Relaxed point defects in HgGa4P4Se (R3m)

Each is one defect in a periodic cell, named by the atoms that it adds and removes. Nearby atoms may have rearranged, and its site needn't be the most stable one. Unless it was free, the lattice is the bulk crystal's, which may come from another functional.

Cr in place of one Ga atom (CrGa27Hg7P28Se7, charge +3, atomic moments summing to 1.9 μB), relaxed in r2SCAN:
70
Lattice="-7.8072 -6.7612 0 1.9518 -10.1418 0 0 -2.2537 16.424" pbc="T T T"
Hg -3.832 -13.615 0.037
Hg -5.864 -10.116 0.011
Hg -1.944 -10.13 0.041
Hg -7.775 -6.828 0.036
Hg -3.843 -6.776 0.029
Hg -0.009 -6.827 0.014
Hg -1.997 -3.389 0.052
P -5.861 -10.152 2.438
P -3.912 -6.755 2.447
P 0.003 -6.755 2.441
P -5.861 -16.907 2.453
P -3.913 -13.519 2.451
P -1.959 -10.135 2.456
P -1.963 -3.373 2.463
Ga -5.867 -14.65 3.212
Ga -3.912 -11.259 3.211
Ga -0.013 -11.256 3.227
Ga -5.863 -7.892 3.204
Ga -1.961 -7.87 3.209
Ga -3.913 -4.502 3.22
Ga -0.012 -4.5 3.21
P -5.855 -14.647 5.561
P -3.906 -11.263 5.561
P -0.006 -11.267 5.576
P -5.854 -7.891 5.559
P -1.949 -7.879 5.561
P -3.909 -4.504 5.571
P -0.002 -4.505 5.562
Ga -3.906 -15.78 6.325
Ga -5.858 -12.391 6.322
Ga -1.961 -12.391 6.337
Ga -3.902 -9.01 6.328
Ga -0.001 -9.008 6.326
Ga -1.952 -5.627 6.33
Ga -0.001 -2.246 6.329
P -3.898 -15.777 8.683
P -5.856 -12.383 8.679
P -1.955 -12.396 8.701
P -3.902 -9.01 8.688
P -0.007 -9.014 8.682
P -1.957 -5.626 8.695
P -0.002 -2.247 8.694
Ga -5.853 -16.888 9.423
Ga -3.914 -13.529 9.424
Ga -5.854 -10.134 9.442
Ga -1.955 -10.14 9.448
Ga 0.011 -6.764 9.411
Ga -1.946 -3.376 9.449
Ga -3.9 -6.762 9.451
P -5.854 -16.859 11.825
P -3.938 -13.527 11.821
P -5.869 -10.123 11.814
P -1.962 -10.146 11.821
P 0.024 -6.781 11.807
P -3.898 -6.749 11.826
P -1.948 -3.363 11.821
Cr -5.866 -14.638 12.555
Ga -1.956 -14.636 12.555
Ga -3.923 -11.255 12.56
Ga 0 -11.244 12.564
Ga -5.855 -7.872 12.559
Ga -1.963 -7.899 12.557
Ga 0.002 -4.495 12.553
Se -5.817 -14.667 14.823
Se -1.975 -14.634 14.987
Se -3.906 -11.261 14.989
Se 0.016 -11.306 14.991
Se -5.846 -7.914 14.989
Se -1.916 -7.869 14.989
Se -0.034 -4.55 14.983

Cr in place of one Ga atom (CrGa27Hg7P28Se7, charge +1, atomic moments summing to 1.8 μB), relaxed in r2SCAN:
70
Lattice="-7.8072 -6.7612 0 1.9518 -10.1418 0 0 -2.2537 16.424" pbc="T T T"
Hg -3.841 -13.558 0
Hg -5.869 -10.084 0.014
Hg -1.925 -10.093 0.035
Hg -7.785 -6.827 0.039
Hg -3.91 -6.774 0.02
Hg -0.034 -6.808 0.014
Hg -2.001 -3.409 0.023
P -3.92 -13.513 2.438
P -5.864 -10.151 2.447
P 0.005 -6.75 2.447
P -5.86 -16.906 2.462
P -1.956 -10.131 2.459
P -3.914 -6.758 2.45
P -1.965 -3.375 2.452
Ga -5.852 -14.654 3.2
Ga -3.899 -11.267 3.198
Ga -0.002 -11.271 3.208
Ga -5.853 -7.896 3.201
Ga -1.951 -7.882 3.196
Ga -3.906 -4.507 3.196
Ga -0.007 -4.505 3.203
P -5.861 -14.645 5.564
P -3.908 -11.261 5.563
P -0.01 -11.267 5.572
P -5.858 -7.891 5.567
P -1.954 -7.876 5.562
P -3.914 -4.502 5.565
P -0.006 -4.502 5.566
Ga -3.901 -15.78 6.321
Ga -5.852 -12.393 6.319
Ga -1.954 -12.398 6.329
Ga -3.896 -9.014 6.326
Ga 0.002 -9.015 6.32
Ga -1.949 -5.632 6.325
Ga 0.001 -2.251 6.325
P -3.902 -15.777 8.687
P -5.859 -12.388 8.683
P -1.951 -12.396 8.697
P -3.904 -9.011 8.694
P -0.009 -9.014 8.684
P -1.959 -5.627 8.699
P -0.001 -2.254 8.693
Ga -5.854 -16.9 9.429
Ga -3.905 -13.527 9.434
Ga 0.011 -6.767 9.433
Ga -5.848 -10.141 9.452
Ga -1.951 -10.146 9.455
Ga -3.898 -6.764 9.461
Ga -1.942 -3.381 9.46
P -5.861 -16.885 11.818
P -3.923 -13.514 11.82
P -5.87 -10.13 11.822
P -1.964 -10.148 11.827
P 0.029 -6.787 11.822
P -3.9 -6.749 11.834
P -1.944 -3.362 11.833
Cr -5.839 -14.659 12.517
Ga -1.952 -14.635 12.582
Ga -3.92 -11.255 12.579
Ga -0.002 -11.249 12.583
Ga -5.852 -7.878 12.58
Ga -1.956 -7.9 12.581
Ga 0.007 -4.506 12.576
Se -5.847 -14.65 14.753
Se -1.963 -14.602 14.995
Se -3.911 -11.28 14.994
Se 0.046 -11.273 14.995
Se -5.867 -7.891 14.994
Se -1.945 -7.905 14.992
Se -0.025 -4.548 14.988

Cr in place of one Ga atom (CrGa27Hg7P28Se7, charge -1, atomic moments summing to 3.2 μB), relaxed in r2SCAN:
70
Lattice="-7.8072 -6.7612 0 1.9518 -10.1418 0 0 -2.2537 16.424" pbc="T T T"
Hg -3.955 -13.467 0.027
Hg -5.885 -10.146 0.035
Hg -0.005 -6.746 0.027
P -5.859 -16.897 2.426
P -1.958 -10.14 2.427
P -3.908 -6.759 2.431
P -1.954 -3.376 2.428
P -3.901 -13.521 2.463
P -5.86 -10.132 2.468
P -0.008 -6.759 2.464
Ga -5.85 -14.654 3.2
Ga -3.897 -11.269 3.204
Ga 0.004 -11.267 3.183
Ga -5.852 -7.88 3.197
Ga -1.953 -7.894 3.194
Ga -3.892 -4.51 3.192
Ga -0.001 -4.508 3.203
P -5.865 -14.647 5.565
P -3.907 -11.264 5.57
P -0.001 -11.264 5.553
P -5.858 -7.883 5.562
P -1.962 -7.884 5.561
P -3.905 -4.502 5.558
P -0.007 -4.506 5.566
Ga -3.9 -15.775 6.326
Ga -5.853 -12.398 6.338
Ga -1.942 -12.393 6.327
Ga -3.901 -9.017 6.337
Ga -0.002 -9.017 6.332
Ga -1.954 -5.633 6.332
Ga 0.005 -2.255 6.325
P -3.908 -15.774 8.677
P -5.858 -12.409 8.697
P -1.94 -12.392 8.682
P -3.912 -9.014 8.696
P -0.005 -9.017 8.688
P -1.968 -5.632 8.687
P 0.005 -2.261 8.678
Ga -5.848 -16.917 9.455
Ga -3.879 -13.527 9.467
Ga -5.85 -10.161 9.463
Ga -1.947 -10.146 9.459
Ga -3.909 -6.76 9.465
Ga -0.013 -6.767 9.478
Ga -1.936 -3.382 9.458
P -5.83 -16.875 11.793
P -3.878 -13.567 11.809
P -5.85 -10.172 11.828
P -1.959 -10.145 11.824
P -0.035 -6.789 11.819
P -3.93 -6.749 11.826
P -1.911 -3.351 11.823
Ga -1.918 -14.62 12.549
Cr -5.85 -14.646 12.615
Ga -3.887 -11.322 12.559
Ga 0.039 -11.228 12.554
Ga -5.878 -7.901 12.551
Ga -1.982 -7.876 12.553
Ga 0.001 -4.547 12.557
Se -1.951 -14.665 14.975
Se -5.873 -14.636 15.034
Se -3.925 -11.282 14.988
Se -0.007 -11.246 14.982
Se -1.965 -7.901 14.977
Se -5.848 -7.846 14.978
Se -0.003 -4.491 14.982
Hg -5.838 -19.126 16.402
Hg -1.955 -12.425 16.401
Hg -3.923 -9.024 16.41
Hg -1.946 -5.652 16.406

Cr in place of one Ga atom (CrGa27Hg7P28Se7, charge -3, atomic moments summing to 3.3 μB), relaxed in r2SCAN:
70
Lattice="-7.8072 -6.7612 0 1.9518 -10.1418 0 0 -2.2537 16.424" pbc="T T T"
Hg -4.01 -13.446 0.049
Hg -5.869 -10.219 0.027
Hg 0.051 -6.752 0.044
P -5.866 -16.874 2.428
P -1.965 -10.131 2.426
P -3.914 -6.747 2.428
P -1.954 -3.366 2.429
P -3.904 -13.51 2.487
P -5.859 -10.112 2.477
P -0.016 -6.745 2.487
Ga -5.857 -14.631 3.219
Ga -3.901 -11.25 3.218
Ga 0.002 -11.25 3.178
Ga -5.861 -7.854 3.201
Ga -1.959 -7.882 3.195
Ga -3.893 -4.497 3.194
Ga 0.005 -4.484 3.212
P 0.005 -11.275 5.544
P -5.856 -14.663 5.575
P -3.896 -11.271 5.577
P -5.857 -7.89 5.565
P -1.957 -7.901 5.56
P -3.902 -4.518 5.558
P 0.001 -4.524 5.57
Ga -5.841 -12.41 6.343
Ga -1.932 -12.404 6.326
Ga -3.899 -9.021 6.343
Ga 0.007 -9.028 6.341
Ga -1.949 -5.65 6.331
Ga 0.008 -2.271 6.324
Ga -3.895 -15.784 6.352
P -3.919 -15.764 8.706
P -5.858 -12.406 8.698
P -1.941 -12.383 8.677
P -3.911 -9.015 8.701
P 0.002 -9 8.698
P -1.975 -5.629 8.682
P 0 -2.262 8.676
Ga -5.857 -16.92 9.498
Ga -3.877 -13.505 9.504
Ga -5.853 -10.157 9.467
Ga -1.936 -10.131 9.464
Ga -3.916 -6.753 9.469
Ga -0.017 -6.743 9.502
Ga -1.946 -3.376 9.459
P -5.857 -16.941 11.824
P -3.883 -13.502 11.826
P -5.835 -10.187 11.818
P -1.919 -10.108 11.813
P -3.944 -6.773 11.819
P -0.013 -6.751 11.828
P -1.954 -3.387 11.806
Cr -5.843 -14.671 12.545
Ga -1.963 -14.638 12.527
Ga -3.84 -11.289 12.533
Ga 0.033 -11.28 12.53
Ga -5.894 -7.934 12.534
Ga -1.946 -7.843 12.541
Ga -0.007 -4.531 12.532
Se -5.887 -14.654 15.006
Se -1.974 -14.686 14.967
Se -3.927 -11.281 14.968
Se -0.018 -11.261 14.965
Se -1.939 -7.911 14.975
Se -5.848 -7.843 14.969
Se 0.011 -4.498 14.967
Hg -5.838 -19.136 16.39
Hg -1.958 -12.429 16.387
Hg -3.923 -9.021 16.394
Hg -1.948 -5.645 16.392

Cr in place of one Ga atom (CrGa27Hg7P28Se7, charge -2, atomic moments summing to 3.7 μB), relaxed in r2SCAN:
70
Lattice="-7.8072 -6.7612 0 1.9518 -10.1418 0 0 -2.2537 16.424" pbc="T T T"
Hg -3.999 -13.447 0.036
Hg -5.876 -10.224 0.029
Hg 0.056 -6.738 0.034
P -5.86 -16.889 2.412
P -1.966 -10.142 2.416
P -3.908 -6.756 2.42
P -1.951 -3.372 2.418
P -3.902 -13.521 2.474
P -5.862 -10.122 2.473
P -0.014 -6.761 2.475
Ga -5.853 -14.654 3.209
Ga -3.902 -11.266 3.21
Ga 0.004 -11.262 3.173
Ga -5.854 -7.87 3.197
Ga -1.958 -7.899 3.194
Ga -3.888 -4.51 3.19
Ga 0.001 -4.505 3.206
P 0.001 -11.261 5.545
P -5.858 -14.65 5.574
P -3.905 -11.261 5.574
P -5.861 -7.878 5.567
P -1.963 -7.889 5.563
P -3.906 -4.502 5.559
P -0.01 -4.508 5.568
Ga -5.852 -12.398 6.345
Ga -1.937 -12.39 6.329
Ga -3.903 -9.014 6.346
Ga 0.004 -9.016 6.343
Ga -1.958 -5.638 6.335
Ga 0.003 -2.257 6.331
Ga -3.897 -15.775 6.356
P -3.916 -15.769 8.706
P -5.855 -12.411 8.698
P -1.937 -12.387 8.678
P -3.909 -9.018 8.7
P 0.004 -9.006 8.695
P -1.97 -5.634 8.683
P 0.004 -2.264 8.678
Ga -5.855 -16.926 9.499
Ga -3.875 -13.513 9.506
Ga -5.85 -10.165 9.47
Ga -1.933 -10.14 9.467
Ga -3.912 -6.76 9.472
Ga -0.012 -6.754 9.506
Ga -1.941 -3.384 9.46
P -5.862 -16.934 11.826
P -3.881 -13.5 11.832
P -5.838 -10.184 11.828
P -1.922 -10.106 11.824
P -3.949 -6.766 11.827
P -0.019 -6.749 11.835
P -1.95 -3.38 11.814
Ga -1.957 -14.63 12.533
Ga -3.842 -11.287 12.538
Ga 0.031 -11.273 12.537
Ga -5.9 -7.926 12.537
Ga -1.953 -7.839 12.546
Ga -0.007 -4.53 12.539
Cr -5.846 -14.662 12.552
Se -1.966 -14.678 14.973
Se -5.881 -14.648 15.012
Se -3.933 -11.283 14.973
Se -0.02 -11.251 14.972
Se -1.945 -7.909 14.98
Se -5.843 -7.838 14.972
Se 0.016 -4.492 14.975
Hg -5.838 -19.123 16.374
Hg -1.962 -12.424 16.378
Hg -3.921 -9.036 16.388
Hg -1.938 -5.648 16.383

Cr in place of one Ga atom (CrGa27Hg7P28Se7, atomic moments summing to 2.6 μB), loosely relaxed in r2SCAN:
70
Lattice="-7.8072 -6.7612 0 1.9518 -10.1418 0 0 -2.2537 16.424" pbc="T T T"
Hg -3.856 -13.548 0.017
Hg -5.866 -10.1 0.047
Hg -1.932 -10.109 0.005
Hg -7.791 -6.8 0.01
Hg -3.922 -6.783 0.002
Hg -0.038 -6.796 0.041
P -5.862 -16.899 2.444
P -1.96 -10.13 2.441
P -3.916 -6.755 2.44
P -1.964 -3.374 2.433
P -3.915 -13.514 2.452
P -5.866 -10.133 2.473
P -0.01 -6.754 2.468
Ga -5.855 -14.652 3.199
Ga -3.899 -11.264 3.198
Ga -0.002 -11.268 3.187
Ga -5.854 -7.881 3.206
Ga -1.959 -7.885 3.2
Ga -3.903 -4.505 3.192
Ga -0.01 -4.504 3.201
P -5.862 -14.646 5.564
P -3.906 -11.263 5.563
P -0.004 -11.265 5.552
P -5.859 -7.885 5.568
P -1.961 -7.88 5.563
P -3.909 -4.5 5.559
P -0.01 -4.503 5.562
Ga -3.898 -15.777 6.321
Ga -5.854 -12.393 6.32
Ga -1.943 -12.393 6.322
Ga -3.899 -9.017 6.331
Ga -0.001 -9.017 6.319
Ga -1.953 -5.632 6.327
Ga 0.001 -2.255 6.322
P -3.903 -15.776 8.678
P -5.856 -12.396 8.679
P -1.943 -12.392 8.682
P -3.906 -9.013 8.694
P -0.005 -9.015 8.677
P -1.96 -5.63 8.69
P 0.001 -2.259 8.68
Ga -5.85 -16.911 9.429
Ga -3.89 -13.523 9.434
Ga 0.005 -6.767 9.444
Ga -5.85 -10.15 9.451
Ga -1.945 -10.146 9.454
Ga -3.9 -6.761 9.46
Ga -1.939 -3.382 9.456
P -5.852 -16.861 11.779
P -3.944 -13.533 11.784
P -1.959 -10.152 11.823
P -5.868 -10.137 11.818
P 0.05 -6.805 11.799
P -3.897 -6.747 11.829
P -1.937 -3.369 11.827
Ga -1.968 -14.619 12.561
Ga -3.913 -11.285 12.561
Ga 0.03 -11.244 12.562
Ga -5.867 -7.872 12.558
Ga -1.938 -7.889 12.565
Ga 0.01 -4.536 12.564
Cr -5.833 -14.665 12.681
Se -5.874 -14.636 15.003
Se -1.962 -14.619 14.983
Se -3.922 -11.285 14.984
Se 0.028 -11.26 14.983
Se -5.865 -7.878 14.981
Se -1.955 -7.911 14.985
Se -0.011 -4.532 14.985
Hg -1.982 -5.665 16.419
